Relaxed surfaces of CuAl (C2/m)

Miller indices refer to the conventional cell with roughly a = 12.0 Å, b = 4.0 Å, c = 6.9 Å, beta = 125.0°. A slab's termination, or an adsorbate's site, needn't be the most stable one. Unless it was free, the lattice is the bulk crystal's, which may come from another functional.

A (010) slab with Cl added as an adsorbate (25 Al, 1 Cl and 25 Cu atoms), relaxed in r2SCAN with the first 30 atoms held:
51
Lattice="6.8588 0 0 -0.0145 9.8234 0 0 0 22.2674" pbc="T T F"
Al 2.596 3.656 5.74
Al -0.007 4.912 5.73
Al 4.248 6.167 5.74
Cu 0 0 5.8
Cu 2.37 1.054 5.816
Cu 4.474 8.769 5.816
Al 4.827 1.499 5.85
Cu 0.246 2.517 5.86
Cu 6.598 7.307 5.86
Al 2.017 8.325 5.85
Al 3.429 0 7.84
Al 0.853 1.176 7.83
Al 5.558 3.395 7.777
Cu 3.422 4.912 7.805
Al 1.286 6.429 7.777
Al 5.992 8.647 7.83
Cu 3.328 2.397 7.88
Cu 1.151 3.851 7.888
Cu 5.693 5.973 7.888
Cu 3.516 7.427 7.88
Cu 0 0 9.884
Cu 2.324 1.064 9.884
Al 4.786 1.547 9.884
Cu 0.16 2.521 9.884
Al 2.633 3.72 9.884
Al -0.007 4.912 9.884
Al 4.212 6.104 9.884
Cu 6.684 7.302 9.884
Al 2.059 8.277 9.884
Cu 4.52 8.76 9.884
Cu 3.332 2.386 11.846
Cu 3.513 7.437 11.846
Al 3.429 0 11.922
Al 0.873 1.147 11.912
Cu 1.155 3.854 11.942
Cu 3.422 4.912 11.928
Cu 5.689 5.97 11.942
Al 5.971 8.677 11.912
Al 5.547 3.389 12.003
Al 1.297 6.434 12.003
Cu 0.262 2.474 13.847
Cu 6.582 7.349 13.847
Cu 2.374 1.047 13.944
Al 4.826 1.484 13.911
Al 2.018 8.34 13.911
Cu 4.47 8.776 13.944
Cu 0 0 13.954
Al 2.721 3.6 13.994
Al 4.123 6.223 13.994
Al -0.007 4.912 14.074
Cl -0.007 4.912 16.227

A (51-1) slab (25 Al and 25 Cu atoms), relaxed in r2SCAN:
50
Lattice="7.9722 0 0 -0.163 8.542 0 0 0 22.6934" pbc="T T F"
Al 2.048 5.997 7.108
Al 5.912 0.069 7.179
Cu 3.969 1.592 7.23
Al 5.696 5.717 7.221
Cu 3.741 4.224 7.344
Cu -0.021 4.502 7.335
Cu 2.006 0.044 7.395
Al 1.675 2.534 7.494
Al 6.005 2.941 7.458
Cu 7.754 7.022 7.48
Al 0.157 0.435 8.987
Cu 1.847 4.439 9.21
Al 3.614 8.532 9.158
Al 3.84 2.895 9.344
Cu 7.842 2.883 9.266
Cu 5.872 7.302 9.323
Al 3.947 5.766 9.424
Cu 1.636 7.062 9.365
Cu 5.837 1.319 9.556
Al 7.499 5.373 9.593
Al 6.107 3.311 11.053
Al 1.659 2.875 11.23
Cu 7.731 7.342 11.158
Cu 7.708 1.39 11.339
Al 1.764 5.76 11.347
Cu 5.75 5.76 11.347
Cu 3.956 1.588 11.354
Al 2.033 0.103 11.463
Cu 3.77 4.178 11.535
Al 5.394 8.208 11.64
Cu 5.826 1.658 13.138
Al 4.002 6.146 13.101
Al 7.823 0.082 13.35
Cu 1.892 4.458 13.328
Al 7.553 5.753 13.269
Cu 3.822 0.095 13.427
Cu 5.629 4.217 13.37
Al 7.887 2.987 13.535
Cu 1.681 7.081 13.484
Al 3.534 2.543 13.706
Al 5.659 0.037 15.235
Al 2.016 0.443 15.2
Cu 3.747 4.498 15.213
Cu 1.686 2.934 15.298
Cu 7.76 7.296 15.349
Cu 3.55 7.017 15.359
Cu 7.695 1.386 15.463
Al 5.752 2.909 15.515
Al 5.804 5.802 15.472
Al 1.48 5.523 15.586

A (51-1) slab with Cl added as an adsorbate (25 Al, 1 Cl and 25 Cu atoms), relaxed in r2SCAN with the first 27 atoms held:
51
Lattice="7.9722 0 0 -0.163 8.542 0 0 0 22.6934" pbc="T T F"
Al 5.912 0.069 5.929
Al 2.048 5.997 5.858
Cu 3.969 1.592 5.98
Al 5.696 5.717 5.971
Cu 2.006 0.044 6.145
Cu 3.741 4.224 6.094
Cu -0.021 4.502 6.085
Al 1.675 2.534 6.244
Al 6.005 2.941 6.208
Cu 7.754 7.022 6.23
Al 0.157 0.435 7.737
Al 3.614 8.532 7.908
Cu 7.842 2.883 8.016
Cu 1.847 4.439 7.96
Al 3.84 2.895 8.094
Cu 1.636 7.062 8.115
Cu 5.872 7.302 8.073
Al 3.947 5.766 8.174
Cu 5.837 1.319 8.306
Al 7.499 5.373 8.343
Al 6.107 3.311 9.803
Cu 7.731 7.342 9.908
Al 1.659 2.875 9.98
Cu 7.708 1.39 10.089
Cu 3.956 1.588 10.104
Al 1.764 5.76 10.097
Cu 5.75 5.76 10.097
Al 2.027 0.116 10.182
Cu 3.752 4.181 10.292
Al 5.388 8.214 10.365
Al 4.014 6.176 11.818
Cu 5.811 1.667 11.862
Al 7.801 0.075 12.07
Cu 5.635 4.227 12.087
Cu 1.881 4.477 12.137
Al 7.56 5.741 12.05
Cu 3.803 0.096 12.156
Cu 1.668 7.092 12.202
Al 7.897 2.98 12.257
Al 3.505 2.542 12.453
Al 5.636 0.051 13.945
Cu 3.775 4.528 13.859
Al 1.991 0.397 13.96
Cu 1.702 2.902 14.111
Cu 3.556 7.031 14.087
Cu 7.726 7.325 14.063
Cu 7.669 1.376 14.161
Al 5.735 2.916 14.218
Al 5.785 5.83 14.215
Al 1.529 5.631 14.418
Cl 1.129 4.209 16.079

A (51-1) slab with Cl added as an adsorbate (25 Al, 1 Cl and 25 Cu atoms), relaxed in r2SCAN with the first 27 atoms held:
51
Lattice="7.9722 0 0 -0.163 8.542 0 0 0 22.6934" pbc="T T F"
Al 5.912 0.069 5.929
Al 2.048 5.997 5.858
Cu 3.969 1.592 5.98
Al 5.696 5.717 5.971
Cu 2.006 0.044 6.145
Cu 3.741 4.224 6.094
Cu -0.021 4.502 6.085
Al 1.675 2.534 6.244
Al 6.005 2.941 6.208
Cu 7.754 7.022 6.23
Al 0.157 0.435 7.737
Al 3.614 8.532 7.908
Cu 7.842 2.883 8.016
Cu 1.847 4.439 7.96
Al 3.84 2.895 8.094
Cu 1.636 7.062 8.115
Cu 5.872 7.302 8.073
Al 3.947 5.766 8.174
Cu 5.837 1.319 8.306
Al 7.499 5.373 8.343
Al 6.107 3.311 9.803
Cu 7.731 7.342 9.908
Al 1.659 2.875 9.98
Cu 7.708 1.39 10.089
Cu 3.956 1.588 10.104
Al 1.764 5.76 10.097
Cu 5.75 5.76 10.097
Al 2.032 0.111 10.2
Cu 3.781 4.173 10.307
Al 5.393 8.204 10.358
Cu 5.83 1.654 11.828
Al 3.993 6.166 11.811
Cu 1.862 4.451 12.048
Al 7.815 0.071 12.078
Al 7.563 5.746 12.058
Cu 3.847 0.094 12.166
Cu 5.631 4.234 12.196
Cu 1.697 7.092 12.211
Al 7.885 2.982 12.27
Al 3.525 2.526 12.459
Cu 3.694 4.544 13.814
Al 2.043 0.453 13.929
Al 5.665 0.062 14.029
Cu 1.676 2.947 14.032
Cu 3.572 7.035 14.092
Cu 7.785 7.321 14.082
Cu 7.732 1.354 14.168
Al 5.771 2.842 14.254
Al 1.508 5.567 14.318
Al 5.797 5.856 14.272
Cl 6.125 4.324 16.035
